Relaxed surfaces of HfZrGe2Pt2 (P-4m2)

Miller indices refer to the conventional cell with roughly a = 4.3 Å, c = 6.2 Å. A slab's termination, or an adsorbate's site, needn't be the most stable one. Unless it was free, the lattice is the bulk crystal's, which may come from another functional.

A (101) slab (8 Ge, 4 Hf, 8 Pt and 4 Zr atoms), relaxed in r2SCAN with the first 12 atoms held:
24
Lattice="4.3506 0 0 0 7.5381 0 0 0 27.435" pbc="T T F"
Hf 0 2.516 11.053
Zr 2.175 6.285 11.053
Pt 0 0.015 11.949
Pt 2.175 3.762 11.933
Ge 2.175 1.261 12.829
Ge 0 5.03 12.829
Hf 0 0.005 14.606
Zr 2.175 3.774 14.606
Pt 2.175 1.251 15.486
Pt 0 5.042 15.502
Ge 0 2.519 16.382
Ge 2.175 6.288 16.382
Zr 2.175 1.256 7.57
Hf 0 5.023 7.628
Pt 2.175 6.279 8.337
Pt 0 2.515 8.357
Ge 0 0.008 9.272
Ge 2.175 3.766 9.284
Zr 2.175 1.264 18.195
Hf 0 5.029 18.19
Pt 0 2.531 19.014
Pt 2.175 6.277 19.014
Ge 2.175 3.782 19.615
Ge 0 7.537 19.608

A (110) slab (10 Ge, 5 Hf, 10 Pt and 5 Zr atoms), relaxed in r2SCAN:
30
Lattice="6.1526 0 0 0 6.1559 0 0 0 30.3815" pbc="T T F"
Pt 1.577 1.5 7.928
Ge 3.141 3.139 8.977
Zr 6.01 3.217 9.041
Ge 6.09 6.089 8.978
Hf 3.219 6.008 9.088
Pt 4.615 1.528 10.613
Pt 1.53 4.627 10.613
Zr 3.075 3.079 12.115
Ge 6.145 3.082 12.107
Ge 3.076 6.153 12.117
Hf 6.147 6.153 12.115
Pt 1.534 1.525 13.647
Pt 4.61 4.63 13.652
Hf 3.069 0 15.191
Ge 6.148 0 15.191
Ge 3.073 3.078 15.191
Zr 6.151 3.078 15.191
Pt 4.61 1.526 16.729
Pt 1.534 4.63 16.735
Ge 3.076 0.003 18.264
Hf 6.147 0.002 18.266
Zr 3.075 3.077 18.267
Ge 6.145 3.074 18.274
Pt 1.53 1.529 19.768
Pt 4.615 4.628 19.769
Hf 3.219 0.148 21.294
Zr 6.01 2.939 21.341
Ge 6.09 0.067 21.404
Ge 3.141 3.017 21.404
Pt 1.577 4.655 22.453

A (001) slab (12 Ge, 6 Hf, 12 Pt and 6 Zr atoms), relaxed in r2SCAN with the first 22 atoms held:
36
Lattice="6.1526 0 0 0 6.1526 0 0 0 33.4677" pbc="T T F"
Ge 0 0 12.103
Zr 3.076 0 12.103
Zr 0 3.076 12.103
Ge 3.076 3.076 12.103
Pt 4.614 1.538 13.656
Pt 1.538 4.614 13.656
Hf 0 0 15.181
Ge 3.076 0 15.181
Ge 0 3.076 15.181
Hf 3.076 3.076 15.181
Pt 1.538 1.538 16.707
Pt 4.614 4.614 16.707
Ge 0 0 18.259
Zr 3.076 0 18.259
Zr 0 3.076 18.259
Ge 3.076 3.076 18.259
Pt 4.614 1.538 19.812
Pt 1.538 4.614 19.812
Hf 0 0 21.337
Ge 3.076 0 21.337
Ge 0 3.076 21.337
Hf 3.076 3.076 21.337
Pt 4.614 1.538 7.93
Ge 0.074 3.15 8.944
Ge 3.003 6.079 8.944
Hf 2.936 3.217 9.064
Hf 0.141 6.012 9.064
Pt 1.538 1.538 10.59
Pt 4.614 4.614 10.59
Pt 1.538 1.538 22.829
Pt 4.614 4.614 22.829
Zr 3.222 0.146 24.4
Zr 6.007 2.931 24.4
Ge 6.097 0.055 24.455
Ge 3.132 3.021 24.455
Pt 1.538 4.614 25.535

A (100) slab (8 Ge, 4 Hf, 8 Pt and 4 Zr atoms), relaxed in r2SCAN with the first 12 atoms held:
24
Lattice="4.3506 0 0 0 6.1559 0 0 0 30.227" pbc="T T F"
Hf 0 0 11.851
Pt 2.175 1.525 11.851
Ge 0 3.078 11.851
Ge 2.175 0 14.026
Zr 2.175 3.078 14.026
Pt 0 4.631 14.026
Hf 0 0 16.201
Pt 2.175 1.525 16.201
Ge 0 3.078 16.201
Ge 2.175 0 18.376
Zr 2.175 3.078 18.376
Pt 0 4.631 18.376
Ge 0 2.937 7.526
Hf 0 6.042 7.487
Pt 2.175 1.414 7.623
Zr 2.175 3.08 9.654
Pt 0 4.659 9.68
Ge 2.175 6.126 9.689
Pt 2.175 1.552 20.548
Ge 0 3.037 20.543
Hf 0 0.004 20.565
Pt 0 4.513 22.57
Ge 2.175 6.004 22.681
Zr 2.175 2.962 22.751

A (102) slab (10 Ge, 5 Hf, 10 Pt and 5 Zr atoms), relaxed in r2SCAN with the first 9 atoms held:
30
Lattice="4.3506 0 0 0 10.6585 0 0 0 27.5634" pbc="T T F"
Pt 2.175 0.885 12.514
Zr 2.175 3.557 12.525
Ge 2.175 8.887 12.525
Ge 0 1.781 13.782
Pt 0 4.454 13.793
Hf 0 7.111 13.782
Zr 2.175 0.006 15.038
Ge 2.175 5.335 15.038
Pt 2.175 7.992 15.027
Zr 2.175 10.383 7.937
Pt 0 0.939 8.794
Ge 0 8.842 8.806
Hf 0 3.555 8.862
Zr 2.175 7.19 9.892
Ge 2.175 1.819 10.032
Pt 2.175 4.506 9.956
Ge 0 5.354 11.246
Hf 0 0 11.302
Pt 0 7.988 11.303
Pt 0 0.889 16.28
Hf 0 3.536 16.308
Ge 0 8.886 16.257
Pt 2.175 4.505 17.522
Ge 2.175 1.901 17.566
Zr 2.175 7.157 17.599
Ge 0 5.458 18.497
Hf 0 0.014 18.753
Pt 0 8.071 18.787
Pt 2.175 0.788 19.865
Ge 2.175 8.946 19.942

A (201) slab (10 Ge, 5 Hf, 10 Pt and 5 Zr atoms), relaxed in r2SCAN with the first 10 atoms held:
30
Lattice="4.3506 0 0 0 13.0579 0 0 0 25.255" pbc="T T F"
Pt 0 3.641 11.094
Ge 2.175 5.079 11.602
Hf 0 11.608 11.602
Pt 2.175 13.047 12.11
Ge 0 1.453 12.627
Zr 2.175 7.982 12.627
Pt 0 9.445 13.145
Hf 0 4.355 13.653
Ge 2.175 10.884 13.653
Pt 2.175 5.793 14.161
Hf 0 0.035 7.633
Pt 2.175 1.375 8.149
Ge 0 2.843 8.506
Zr 2.175 9.405 8.617
Pt 0 10.873 9.011
Hf 0 5.713 9.496
Ge 2.175 12.289 9.572
Pt 2.175 7.166 9.992
Zr 2.175 2.195 10.611
Ge 0 8.648 10.556
Ge 0 7.2 14.627
Zr 2.175 0.772 14.73
Pt 0 2.208 15.196
Ge 2.175 3.581 15.674
Hf 0 10.112 15.747
Pt 2.175 11.56 16.166
Ge 0 12.914 16.399
Zr 2.175 6.315 16.699
Pt 0 7.865 17.05
Ge 2.175 9.155 17.412
